Relaxed crystal structures

SrCaMgAs2 (Cmc21), relaxed in r2SCAN+rVV10:
{"group": "Cmc2_1", "cell": {"a": 4.373, "b": 16.988, "c": 7.063}, "sites": [["Sr", "4a", 0, 0.1995, 0], ["Ca", "4a", 0, 0.0282, 0.3093], ["Mg", "4a", 0, 0.4042, 0.1459], ["As", "4a", 0, 0.1693, 0.5484], ["As", "4a", 0, 0.4419, 0.5191]]}

Ca2BeAs2 (Ibam), relaxed in r2SCAN+rVV10:
{"group": "Ibam", "cell": {"a": 11.951, "b": 6.117, "c": 5.896}, "sites": [["Ca", "8j", 0.3609, 0.1976, 0], ["Be", "4a", 0, 0, 0.25], ["As", "8j", 0.1109, 0.2071, 0]]}

CaMgBe4As4 (P-3m1), relaxed in r2SCAN+rVV10:
{"group": "P-3m1", "cell": {"a": 3.82, "c": 13.143}, "sites": [["Ca", "1a", 0, 0, 0], ["Mg", "1b", 0, 0, 0.5], ["Be", "2d", "1/3", "2/3", 0.3205], ["Be", "2d", "1/3", "2/3", 0.804], ["As", "2d", "1/3", "2/3", 0.1448], ["As", "2d", "1/3", "2/3", 0.627]]}

SrCaBe4As4 (P-3m1), relaxed in r2SCAN+rVV10:
{"group": "P-3m1", "cell": {"a": 3.9, "c": 13.831}, "sites": [["Ca", "1a", 0, 0, 0], ["Sr", "1b", 0, 0, 0.5], ["Be", "2d", "1/3", "2/3", 0.3043], ["Be", "2d", "1/3", "2/3", 0.8175], ["As", "2d", "1/3", "2/3", 0.1361], ["As", "2d", "1/3", "2/3", 0.6496]]}

CaBeZnAs2 (P2/m), relaxed in r2SCAN+rVV10:
{"group": "P2/m", "cell": {"a": 6.939, "b": 4.006, "c": 6.857, "beta": 89.6}, "sites": [["Ca", "1a", 0, 0, 0], ["Ca", "1e", 0.5, 0.5, 0], ["Be", "2m", 0.6647, 0, 0.3767], ["Zn", "2n", 0.1635, 0.5, 0.367], ["As", "2m", 0.3467, 0, 0.2748], ["As", "2n", 0.8197, 0.5, 0.2653]]}

CaBe2As2 (I4/mmm), relaxed in r2SCAN+rVV10:
{"group": "I4/mmm", "cell": {"a": 3.708, "c": 12.51}, "sites": [["Ca", "2a", 0, 0, 0], ["Be", "4d", 0, 0.5, 0.25], ["As", "4e", 0, 0, 0.3594]]}

SrCaBe4As4 (P4/mmm), relaxed in r2SCAN+rVV10:
{"group": "P4/mmm", "cell": {"a": 3.741, "c": 12.692}, "sites": [["Ca", "1a", 0, 0, 0], ["Sr", "1d", 0.5, 0.5, 0.5], ["Be", "4i", 0, 0.5, 0.2463], ["As", "2h", 0.5, 0.5, 0.1387], ["As", "2g", 0, 0, 0.3526]]}
